Relaxed structures: Fm-3m TaC(100) on Im-3m Mo(100)

5 cells of TaC(100) on 5 of Mo(100), with [03-1] along [02-1]; the film is strained by −0.1% and −0.1% in the plane and +0.2% along its normal. The learned potential PET-MAD placed the film on the substrate, for up to three pairs of terminations. DFT then relaxed up to 6 Å on each side of the interface, with the rest of the substrate held and the rest of the film rigid, and the same atoms of each slab alone.

The interface (30 C, 40 Mo and 30 Ta atoms), relaxed in r2SCAN+rVV10:
100
Lattice="3.1488 6.2976 0 -6.2976 3.1488 0 0 0 38.4" pbc="T T F"
Mo -1.565 1.579 7.117
Mo -4.713 4.728 7.117
Mo -1.565 4.728 7.117
Mo 1.584 4.728 7.117
Mo -1.565 7.877 7.117
Mo -6.295 3.149 8.47
Mo -3.146 3.149 8.47
Mo 0.003 3.149 8.47
Mo -3.146 6.298 8.47
Mo 0.003 6.298 8.47
Mo -1.572 1.576 10.129
Mo -4.721 4.724 10.129
Mo -1.572 4.724 10.129
Mo 1.577 4.724 10.129
Mo -1.572 7.873 10.129
Mo 0 0 11.662
Mo -3.149 3.149 11.662
Mo 0 3.149 11.662
Mo -3.149 6.298 11.662
Mo 0 6.298 11.662
Mo -1.575 1.575 13.274
Mo -4.733 4.721 13.256
Mo -1.577 4.732 13.268
Mo 1.576 4.717 13.268
Mo -1.566 7.876 13.257
Mo -3.148 3.157 14.806
Mo -0.011 3.156 14.779
Mo -3.15 6.299 14.79
Mo 0.008 6.293 14.779
Mo 3.145 6.292 14.806
Mo -1.575 1.577 16.426
Mo -1.546 4.732 16.402
Mo 1.543 4.718 16.4
Mo -4.774 4.762 16.363
Mo -1.527 7.837 16.366
Mo -0.097 3.059 17.906
Mo -3.392 3.45 17.919
Mo -3.151 6.301 17.925
Mo 0.097 6.396 17.906
Mo -2.916 9.151 17.921
C -4.729 3.157 19.829
C -4.058 7.571 19.847
C -2.251 5.042 19.854
C -0.322 2.547 20.051
Ta -4.466 5.316 20.127
C 0.31 6.915 20.051
Ta -1.842 7.294 20.126
Ta -0.714 0.363 20.237
Ta -2.447 2.802 20.239
Ta -0.008 4.731 20.219
C -0.638 0.32 22.342
Ta -0.3 2.532 22.331
C -2.523 2.845 22.342
Ta -4.73 3.157 22.283
C -0.006 4.732 22.319
Ta -2.235 5.056 22.287
C -4.417 5.359 22.293
Ta 0.288 6.931 22.331
C -1.893 7.253 22.293
Ta -4.076 7.556 22.287
Ta -0.637 0.322 24.511
C -0.317 2.53 24.539
Ta -2.525 2.844 24.511
C -4.73 3.157 24.517
C 2.199 4.414 24.518
Ta -0.007 4.731 24.512
C -2.212 5.05 24.518
Ta -4.41 5.361 24.514
C 0.304 6.934 24.539
Ta -1.901 7.251 24.515
C -0.636 0.324 26.75
Ta -0.322 2.528 26.75
C -2.526 2.843 26.75
Ta -4.73 3.158 26.75
Ta 2.197 4.417 26.75
C -0.007 4.732 26.75
Ta -2.211 5.047 26.75
C -4.415 5.362 26.75
Ta 0.308 6.936 26.75
C -1.896 7.251 26.75
Ta -0.638 0.323 28.922
Ta -2.527 2.842 28.922
Ta -0.008 4.732 28.922
Ta -4.416 5.362 28.922
Ta -1.897 7.251 28.922
C -0.324 2.528 29
C -4.732 3.158 29
C 2.195 4.417 29
C -2.213 5.047 29
C 0.306 6.936 29
Ta -0.32 2.531 31.058
Ta -4.728 3.161 31.058
Ta 2.2 4.42 31.058
Ta -2.209 5.05 31.058
Ta 0.31 6.939 31.058
C -0.634 0.325 31.281
C -2.524 2.844 31.281
C -0.005 4.733 31.281
C -4.413 5.363 31.281
C -1.894 7.253 31.281

The strained slab of Fm-3m TaC(100) alone (30 C and 30 Ta atoms), relaxed in r2SCAN+rVV10:
60
Lattice="3.1488 6.2976 0 -6.2976 3.1488 0 0 0 25.6" pbc="T T F"
C -0.323 2.531 7.191
C -4.732 3.16 7.191
C 2.196 4.42 7.191
C -2.213 5.05 7.191
C 0.306 6.939 7.191
Ta -0.638 0.326 7.373
Ta -2.527 2.845 7.374
Ta -0.008 4.735 7.374
Ta -4.417 5.364 7.374
Ta -1.898 7.254 7.373
C -0.638 0.326 9.436
C -2.527 2.846 9.436
C -0.009 4.735 9.436
C -4.417 5.365 9.436
C -1.898 7.254 9.436
Ta -0.323 2.531 9.507
Ta -4.732 3.16 9.507
Ta 2.196 4.42 9.507
Ta -2.213 5.05 9.507
Ta 0.307 6.939 9.507
Ta -0.639 0.326 11.658
C -0.324 2.531 11.712
Ta -2.528 2.846 11.658
C -4.732 3.161 11.712
C 2.195 4.42 11.712
Ta -0.008 4.735 11.658
C -2.213 5.05 11.712
Ta -4.416 5.365 11.658
C 0.306 6.939 11.712
Ta -1.898 7.255 11.658
C -0.638 0.326 13.91
Ta -0.324 2.531 13.91
C -2.528 2.846 13.91
Ta -4.732 3.16 13.91
Ta 2.196 4.42 13.91
C -0.009 4.735 13.91
Ta -2.213 5.05 13.91
C -4.417 5.365 13.91
Ta 0.306 6.939 13.91
C -1.898 7.254 13.91
Ta -0.64 0.326 16.082
Ta -2.529 2.845 16.082
Ta -0.01 4.734 16.082
Ta -4.418 5.364 16.082
Ta -1.899 7.254 16.082
C -0.326 2.53 16.16
C -4.734 3.16 16.16
C 2.193 4.42 16.16
C -2.215 5.05 16.16
C 0.304 6.939 16.16
Ta -0.322 2.534 18.218
Ta -4.73 3.163 18.218
Ta 2.198 4.423 18.218
Ta -2.211 5.053 18.218
Ta 0.308 6.942 18.218
C -0.636 0.328 18.441
C -2.526 2.847 18.441
C -0.007 4.736 18.441
C -4.415 5.366 18.441
C -1.896 7.255 18.441
